Relaxed structures: amorphous Zr72Ti28 oxide

A learned potential made each cell by melting and quenching, and DFT then relaxed it at 0 K.

A cell of the glass, with its volume free (O66Ti9Zr24), relaxed in r2SCAN+rVV10:
99
Lattice="10.5467 0 0 0 10.5467 0 0 0 10.5467" pbc="T T T"
O 3.749 4.703 0.138
O 1.516 6.772 0.096
O 10.245 1.694 0.419
O 8.121 5.189 0.549
O 9.611 9.845 0.543
O 7.067 0.171 0.708
O 5.572 2.101 0.948
Zr 3.616 6.721 0.864
O 5.675 6.549 0.967
Zr 9.086 3.246 1.168
Zr 0.717 8.688 1.193
Ti 8.069 9.125 1.194
O 9.56 7.459 1.323
O 2.764 8.692 1.289
Ti 1.332 1.436 1.367
O 2.006 3.196 1.358
O 3.247 1.109 1.815
Zr 4.101 3.128 1.895
O 10.248 4.978 1.902
Ti 6.649 1.159 2.278
O 2.516 5.704 2.41
O 0.932 10.422 2.478
O 5.529 4.427 2.602
O 7.78 2.615 2.714
Zr 3.603 9.884 2.731
O 0.046 2.379 2.828
O 7.589 7.919 2.806
O 4.241 7.493 2.873
O 5.627 10.099 2.934
Zr 6.021 6.379 3.04
O 8.24 10.508 3.011
Zr 1.23 4.128 3.075
O 0.751 7.546 3.112
Zr 9.393 6.448 3.323
O 5.331 2.067 3.433
O 7.745 5.279 3.641
Ti 2.461 7.128 3.72
O 3.094 3.549 3.81
Zr 10.049 0.712 4.021
Zr 6.594 3.58 4.287
O 3.519 0.555 4.384
O 0.001 5.028 4.415
O 2.729 8.853 4.368
Zr 6.874 9.298 4.378
O 4.973 5.431 4.769
O 6.4 7.438 4.97
O 1.281 1.436 5.133
O 6.857 1.456 5.245
O 2.348 6.055 5.17
O 0.32 9.684 5.171
Ti 4.943 1.133 5.347
Ti 3.503 4.371 5.406
O 9.482 7.081 5.41
O 8.411 9.731 5.528
O 9.411 1.776 5.607
O 4.891 3.048 5.753
Zr 2.267 10.274 5.838
O 5.539 9.896 5.945
O 1.881 3.924 6.241
O 6.93 4.484 6.244
Zr 0.518 5.731 6.33
Ti 9.871 8.681 6.322
Ti 5.55 6.538 6.39
O 4.229 7.605 6.649
O 3.694 1.079 6.765
Zr 0.555 2.391 6.795
Zr 8.075 0.747 6.923
O 0.853 7.779 6.953
O 9.956 4.195 7.088
O 4.303 4.967 7.304
Ti 5.803 3.698 7.438
O 1.181 0.548 7.621
O 3.031 9.458 7.8
O 9.385 9.754 7.798
O 7.02 2.331 7.853
O 6.363 7.309 7.948
Zr 5.157 9.033 8.039
O 9.485 1.815 8.199
O 1.673 5.732 8.229
O 6.789 10.384 8.285
O 1.871 2.753 8.625
Zr 8.604 3.869 8.636
Zr 3.046 0.971 8.717
Zr 2.093 7.747 8.661
O 4.545 2.613 8.831
O 6.568 4.661 8.832
Zr 3.042 4.308 8.862
O 8.919 6.105 8.868
Zr 10.391 0.258 9.358
O 3.969 7.524 9.483
O 4.63 10.516 9.532
O 0.709 8.839 9.582
Zr 6.229 1.357 9.661
Zr 6.962 6.387 9.885
O 10.155 4.022 9.961
O 7.868 2.63 10.23
O 1.73 0.5 10.3
O 7.371 8.312 10.357
Zr 10.138 5.949 10.465

A cell of the glass, with its volume free (O68Ti10Zr24), relaxed in r2SCAN+rVV10:
102
Lattice="10.6717 0 0 0 10.6717 0 0 0 10.6717" pbc="T T T"
O 4.925 0.697 0.288
O 1.208 8.937 0.26
O 6.916 9.475 0.279
O 7.563 4.707 0.372
O 2.208 1.351 0.599
O 4.066 4.592 0.624
Ti 5.519 8.32 0.694
O 6.122 6.594 0.926
O 3.541 7.415 0.93
Zr 2.213 5.758 0.997
O 7.594 1.801 1.094
O 10.471 2.445 1.127
Ti 10.606 8.037 1.117
O 9.003 6.728 1.218
Zr 9.427 0.715 1.934
O 4.485 2.498 1.881
Zr 6.042 0.73 2.024
Ti 7.715 5.849 2.087
O 5.055 9.113 2.202
O 0.777 4.746 2.32
O 1.178 7.197 2.355
O 9.949 9.263 2.438
Zr 2.68 0.93 2.495
O 7.712 10.417 2.686
O 3.401 5.609 2.843
Ti 0.373 3.032 2.91
Zr 3.409 7.932 2.901
Ti 4.432 4.058 2.973
O 0.634 0.807 3.072
O 2.357 9.648 3.054
O 6.198 4.819 3.221
O 9.268 2.291 3.261
O 2.235 2.774 3.288
O 7.36 7.336 3.251
O 4.491 0.517 3.379
O 8.769 5.007 3.356
O 6.58 1.975 3.797
Zr 8.151 9.095 4.122
Zr 0.458 5.859 4.188
Zr 0.675 9.458 4.265
Zr 7.951 3.297 4.35
O 4.736 7.457 4.414
O 4.309 3.327 4.584
O 0.309 3.751 4.624
O 2.074 7.693 4.709
O 10.027 7.859 4.712
Zr 6.415 6.247 4.814
O 9.463 10.426 4.977
O 2.189 5.246 5.128
O 6.52 10.057 5.11
Zr 5.229 1.154 5.2
Zr 2.27 3.193 5.425
O 3.207 1.268 5.517
Ti 3.369 6.655 5.677
O 7.326 4.715 5.895
O 4.896 5.472 5.943
O 9.902 5.674 5.939
O 7.452 7.779 5.895
O 8.95 2.55 5.994
O 1.082 10.125 6.097
O 1.111 1.957 6.564
Ti 5.972 9 6.584
Zr 10.089 0.871 6.697
O 5.924 2.336 6.653
Zr 9.507 7.423 6.843
O 4.614 7.833 6.943
O 4.745 10.461 6.957
Zr 2.594 0.41 7.257
O 3.4 3.754 7.332
Zr 5.653 4.119 7.325
Zr 9.254 4.138 7.341
O 2.643 6.37 7.315
O 0.624 4.299 7.666
O 0.459 7.686 7.797
O 9.486 9.785 7.795
O 6.8 9.3 8.14
O 7.473 3.968 8.318
Ti 2.184 4.734 8.302
O 2.58 9.22 8.314
O 9.509 2.11 8.435
O 8.92 6.152 8.385
O 0.96 0.582 8.629
O 3.733 1.343 8.771
Zr 3.618 7.506 8.755
O 5.235 5.842 8.905
Zr 0.608 9.24 9.022
Zr 5.336 0.072 9.065
O 7.143 0.98 9.158
Zr 8.302 9.899 9.541
O 2.594 6.024 9.662
O 4.762 8.867 9.74
O 5.657 3.263 9.782
O 9.707 4.006 9.836
Zr 0.414 2.179 9.921
O 2.021 3.505 9.862
Zr 7.841 2.758 9.95
O 9.55 8.366 10.084
Ti 9.37 5.785 10.181
O 9.702 0.383 10.546
Zr 3.79 2.502 10.547
Ti 5.661 5.085 10.468
O 0.369 6.244 10.662

A cell of the glass, with its volume free (O66Ti9Zr24), relaxed in r2SCAN+rVV10:
99
Lattice="10.6776 0 0 0 10.6776 0 0 0 10.6776" pbc="T T T"
O 8.459 6.817 0.131
Zr 10.502 7.707 0.145
Zr 1.907 5.01 0.183
O 5.511 7.846 0.338
Zr 6.905 3.645 0.702
O 3.14 8.989 0.781
O 2.169 1.051 0.958
O 0.157 5.788 0.96
O 10.033 1.157 1.134
Ti 6.933 7.017 1.1
O 9.297 9.156 1.132
Zr 5.628 9.853 1.235
Zr 3.993 2.113 1.263
O 8.801 3.809 1.33
O 3.23 4 1.347
O 3.224 6.456 1.296
O 0.814 3.351 1.378
O 7.388 0.133 1.682
O 1.05 8.072 1.806
O 6.287 5.557 1.908
O 5.524 3.256 2.141
O 4.899 0.743 2.437
Ti 2.695 7.968 2.43
O 6.888 8.283 2.489
Zr 0.86 1.411 2.551
Zr 4.385 5.073 2.611
Zr 10.498 4.741 2.755
O 4.274 9.213 2.893
Zr 8.527 9.72 3.022
O 2.914 2.104 3.305
O 4.118 6.846 3.559
O 10.569 2.855 3.682
O 1.401 5.516 3.707
O 1.844 10.54 3.696
Ti 3.679 0.276 3.784
O 9.025 5.455 3.803
O 10.026 0.244 3.867
O 9.688 8.285 3.921
O 6.916 10.112 4.341
O 2.072 8.134 4.363
Zr 5.567 8.375 4.379
O 3.76 4.544 4.594
O 4.723 1.665 5.051
Zr 0.43 9.255 5.103
Ti 3.372 2.865 5.229
Zr 2.516 6.333 5.205
O 6.936 7.036 5.199
O 4.311 9.943 5.246
Zr 9.934 1.863 5.323
Zr 8.972 6.703 5.309
O 1.702 2.23 5.699
O 7.992 1.865 5.792
O 4.446 7.417 5.874
Zr 6.205 0.519 5.99
O 0.348 7.167 5.986
O 9.067 8.75 6.287
O 10.363 0.26 6.514
O 6.261 9.121 6.579
O 1.439 4.957 6.864
O 8.891 5.521 6.899
O 1.602 9.564 6.949
O 10.182 2.909 7.025
Ti 6.008 7.078 6.989
Zr 3.688 9.065 7.111
O 3.57 3.32 7.194
O 2.498 7.227 7.249
O 6.18 5.339 7.399
O 4.76 0.296 7.59
Zr 1.527 3.001 7.63
Ti 8.045 9.194 7.634
Ti 0.899 6.502 7.684
O 7.461 0.392 7.782
Zr 8.384 2.342 7.935
O 6.315 2.637 7.903
O 7.409 7.564 8.22
Ti 0.451 10.507 8.203
O 4.821 7.612 8.306
O 1.719 1.063 8.64
Zr 5.014 4.187 8.561
Zr 8.302 5.799 8.797
O 10.121 6.784 8.884
O 9.333 9.501 8.944
O 3.256 9.299 9.061
Zr 5.785 0.98 9.166
O 9.792 1.307 9.159
O 8.901 3.886 9.213
O 1.013 3.771 9.482
O 3.63 5.301 9.548
O 1.665 6.903 9.807
O 6.558 5.026 9.949
Zr 3.689 7.435 9.973
O 0.823 9.617 9.997
O 6.724 10.025 10.06
O 5.024 2.806 10.175
O 7.57 1.915 10.258
Ti 2.463 10.322 10.389
Zr 8.662 0.021 10.579
O 4.434 0.425 10.64
Zr 10.066 2.892 10.656

A cell of the glass, with its volume free (O66Ti9Zr24), relaxed in r2SCAN+rVV10:
99
Lattice="10.5107 0 0 0 10.5107 0 0 0 10.5107" pbc="T T T"
O 0.518 10.145 0.005
O 8.792 8.145 0.398
Zr 7.152 9.463 0.484
O 4.834 2.38 0.683
O 3.713 7.567 0.68
O 9.928 2.574 0.771
O 6.893 3.783 0.825
Ti 3.332 1.239 0.931
Zr 2.513 5.839 0.906
Ti 1.14 3.21 1.108
O 1.065 7.311 1.101
Zr 8.778 4.303 1.232
O 3.028 9.931 1.374
Zr 9.736 0.589 1.583
O 1.603 1.49 1.906
O 2.687 4.005 2.09
O 5.849 9.478 2.074
O 8.348 6.065 2.17
Zr 9.756 7.744 2.174
O 8.391 9.554 2.219
O 7.728 1.432 2.306
Zr 6.051 2.555 2.432
O 0.066 4.314 2.483
Zr 4.265 8.261 2.453
O 0.334 9.425 2.477
O 4.148 1.363 2.931
O 3.178 6.347 2.872
O 5.391 4.503 3.158
Zr 1.717 0 3.334
O 7.906 3.749 3.294
O 10.116 1.077 3.519
O 2.79 8.739 3.647
Ti 3.618 4.589 3.65
O 5.806 7.336 3.711
Zr 7.081 9.202 3.831
Zr 7.222 5.632 3.876
O 0.314 6.721 3.902
O 8.612 7.781 3.957
Ti 0.096 4.703 4.258
Zr 8.442 1.929 4.382
O 6.246 1.989 4.43
O 1.865 4.852 4.767
Zr 2.105 7.123 4.821
O 5.273 9.722 4.843
Zr 4.529 1.104 5.002
O 7.939 0.013 5.12
O 2.441 0.555 5.106
O 10.449 3.035 5.068
O 8.981 5.376 5.136
O 3.883 5.972 5.15
O 3.88 3.284 5.172
O 0.906 8.884 5.404
O 6.456 5.508 5.826
Zr 9.643 7.419 5.779
O 7.21 8.065 5.782
Zr 5.209 7.393 5.979
O 8.271 2.835 6.232
O 3.277 8.33 6.225
Ti 2.106 9.733 6.547
O 0.861 6.45 6.607
Zr 3.337 4.516 6.671
O 9.358 9.152 6.824
Ti 7.519 9.509 6.839
Zr 10.391 2.604 7.036
O 3.871 0.581 7.126
Zr 7.769 4.596 7.143
O 6.509 0.539 7.38
O 1.38 1.242 7.521
O 4.359 6.105 7.51
O 8.688 6.475 7.46
O 1.72 3.771 7.634
O 5.682 8.571 7.653
O 9.719 4.205 7.94
O 9.23 1.063 7.977
O 4.23 3.223 8.142
O 1.42 9.325 8.207
Ti 4.88 10.209 8.433
Ti 2.766 1.986 8.467
Zr 0.468 5.812 8.637
O 7.126 2.968 8.672
O 7.902 9.113 8.74
Ti 7.536 1.228 8.794
O 6.575 5.489 8.834
Zr 9.917 9.722 8.859
O 10.289 7.644 9.053
O 3.803 8.85 9.133
O 2.299 6.668 9.339
Zr 4.671 7.002 9.288
Zr 8.083 6.974 9.373
O 3.571 0.685 9.583
O 6.075 0.314 9.796
Zr 5.535 3.801 9.791
O 9.157 5.445 10.13
O 2.242 2.448 10.245
Zr 1.994 8.693 10.21
O 8.536 0.431 10.326
O 6.314 7.689 10.337
O 4.291 5.233 10.39
O 1.08 4.672 10.471

A cell of the glass, with its volume free (O68Ti10Zr24), relaxed in r2SCAN+rVV10:
102
Lattice="10.6767 0 0 0 10.6767 0 0 0 10.6767" pbc="T T T"
O 2.635 5.048 0.186
O 2.756 2.341 0.279
Zr 10.447 1.87 0.372
O 4.431 0.479 0.537
O 9.346 6.177 0.535
Zr 7.254 6.223 0.575
Zr 5.15 9.247 0.65
Ti 4.682 2.283 0.796
Zr 8.406 9.865 0.944
O 0.612 10.658 0.969
O 2.888 9.259 1.148
Zr 3.014 6.993 1.187
O 6.48 2.268 1.265
O 8.146 4.042 1.278
O 5.608 5.426 1.358
O 8.827 1.155 1.492
Zr 2.106 3.759 1.756
O 6.667 9.994 1.769
O 0.563 5.218 1.971
O 0.593 2.402 2.236
O 4.099 3.165 2.303
O 4.753 7.831 2.257
O 9.575 8.883 2.254
Ti 9.39 5.356 2.377
O 7.825 6.53 2.546
O 1.462 7.552 2.48
Zr 1.147 9.537 2.6
O 3.131 5.591 2.715
Zr 7.874 2.435 2.905
O 2.412 0.409 3.142
Zr 5.062 4.877 3.16
O 9.348 3.775 3.464
O 9.976 6.395 3.8
O 1.836 3.894 3.875
Zr 8.617 7.985 3.948
O 6.593 3.867 3.98
Zr 1.433 6.112 3.997
Ti 4.73 8.072 4.043
Ti 0.207 2.815 4.073
O 4.758 10.015 4.286
O 8.406 9.999 4.328
O 6.87 1.503 4.43
O 9.747 1.471 4.421
O 6.615 8.269 4.446
O 2.907 7.98 4.507
O 0.525 9.507 4.556
Zr 3.466 0.944 4.651
O 4.976 6.282 4.716
O 4.107 2.942 4.904
Zr 6.589 10.253 5.221
O 1.713 1.851 5.494
O 0.265 4.012 5.622
O 2.727 5.443 5.678
O 0.695 6.918 5.728
Zr 9.784 10.566 5.733
Zr 6.116 2.932 5.863
Ti 2.509 3.663 5.902
O 9.178 8.222 6.03
Zr 1.784 8.615 6.176
O 2.952 10.483 6.344
O 5.328 1.088 6.42
O 6.241 4.877 6.681
O 8.876 5.461 6.671
Zr 4.448 5.971 6.826
O 5.91 9.283 6.899
O 7.921 2.807 7.018
O 8.036 10.574 6.993
Ti 10.074 6.971 7.144
O 0.545 10.043 7.062
O 4.055 3.828 7.206
O 3.544 7.925 7.181
O 10.098 1.61 7.254
Zr 9.968 3.728 7.273
Zr 1.503 1.094 7.567
O 1.594 3.278 7.712
Zr 4.462 10.445 7.823
Ti 7.397 5.756 7.852
O 6.08 6.994 7.995
O 0.985 7.731 7.977
Ti 8.272 1.305 8.305
O 8.582 7.285 8.429
Zr 7.262 8.885 8.427
O 10.562 5.318 8.461
O 3.197 5.778 8.513
O 3.352 1.429 8.59
Ti 2.729 7.614 8.923
O 2.808 9.634 8.999
O 6.735 1.765 9.145
Zr 3.17 3.717 9.13
O 5.643 9.775 9.359
O 0.82 1.068 9.479
O 7.298 4.881 9.532
O 8.477 10.333 9.543
O 8.981 2.581 9.64
O 5.031 3.41 10.066
Ti 7.223 3.132 10.343
O 4.163 7.607 10.261
Zr 0.388 5.625 10.37
O 1.539 7.304 10.404
Zr 2.424 0.203 10.566
O 0.597 3.641 10.606
O 7.121 8.164 10.674

A cell of the glass, with its volume free (O66Ti9Zr24), relaxed in r2SCAN+rVV10:
99
Lattice="10.6197 0 0 0 10.6197 0 0 0 10.6197" pbc="T T T"
O 7.275 1.97 0.042
Zr 10.061 9.093 0.022
Ti 1.127 1.408 0.118
O 1.558 5.097 0.136
O 8.795 7.269 0.306
O 8 9.823 0.321
O 6.315 7.328 0.456
O 8.752 4.415 0.646
Zr 10.184 5.745 0.577
Ti 2.942 4.264 0.913
O 0.486 10.597 1.128
O 4.081 5.805 1.204
O 2.132 2.473 1.278
Ti 5.852 5.805 1.54
Zr 3.853 8.354 1.686
Zr 7.436 8.421 1.81
O 5.62 9.564 1.923
Zr 4.851 0.78 2
O 1.834 7.909 1.997
O 4.513 2.9 2.141
O 3.107 10.301 2.159
O 9.723 8.833 2.255
O 10.492 5.677 2.618
O 2.372 4.607 2.711
O 6.74 4.556 2.711
O 5.541 7.214 2.79
O 8.163 6.847 2.973
Zr 0.914 9.872 2.957
O 6.636 1.313 3.118
Zr 2.696 2.639 3.414
Zr 1.672 6.427 3.35
O 1.263 1.159 3.653
Zr 8.611 4.965 3.688
O 7.396 9.129 3.714
O 9.377 3.107 3.9
Zr 5.845 3.107 3.952
O 3.363 8.022 3.994
O 4.19 1.356 4.124
O 9.714 0.045 4.175
O 0.671 8.17 4.336
Zr 9.169 8.164 4.344
O 4.15 3.901 4.573
Zr 7.595 0.331 4.656
Zr 5.284 8.199 4.69
Zr 10.509 1.959 5.04
O 1.642 3.172 5.102
O 9.362 6.243 5.181
O 7.186 4.384 5.291
O 2.282 6.039 5.283
O 5.846 10.012 5.418
O 6.578 6.941 5.479
O 6.35 1.941 5.686
O 2.754 10.223 5.855
Zr 2.144 8.15 5.957
O 8.46 9.165 5.995
Zr 4.477 0.702 6.115
O 8.695 1.294 6.205
Zr 2.981 4.304 6.202
O 10.127 3.995 6.509
O 4.215 7.962 6.455
Ti 6.568 5.586 6.568
O 0.551 9.478 6.633
O 3.678 2.36 7.043
O 4.824 4.958 6.991
Ti 9.809 5.705 6.964
O 0.47 1.486 7.141
O 0.639 6.827 7.054
Ti 7.358 2.093 7.438
Zr 9.482 10.158 7.392
O 8.087 6.06 7.675
O 1.886 4.391 7.944
Zr 1.869 10.559 7.851
O 5.952 1.016 8.004
O 2.298 8.406 8.111
O 3.908 10.471 8.109
Zr 0.234 3.218 8.31
O 8.589 3.187 8.435
O 5.867 6.68 8.367
O 6.123 3.421 8.478
O 8.199 0.679 8.594
Zr 4.394 8.31 8.559
O 9.087 8.649 8.731
O 10.3 5.29 8.935
Zr 1.56 6.441 8.861
Zr 4.341 1.933 8.992
Ti 4.991 5.039 8.983
O 3.572 6.272 9.012
O 6.307 9.146 9.004
O 2.268 1.56 9.278
Zr 7.526 7.485 9.26
O 0.341 10.38 9.26
Ti 6.888 0.22 9.817
O 3.916 3.733 9.941
Ti 7.646 3.552 10.051
O 10.523 2.527 10.203
O 0.6 7.484 10.292
O 6.3 4.94 10.419
O 3.728 8.607 10.413
O 5.081 0.791 10.541
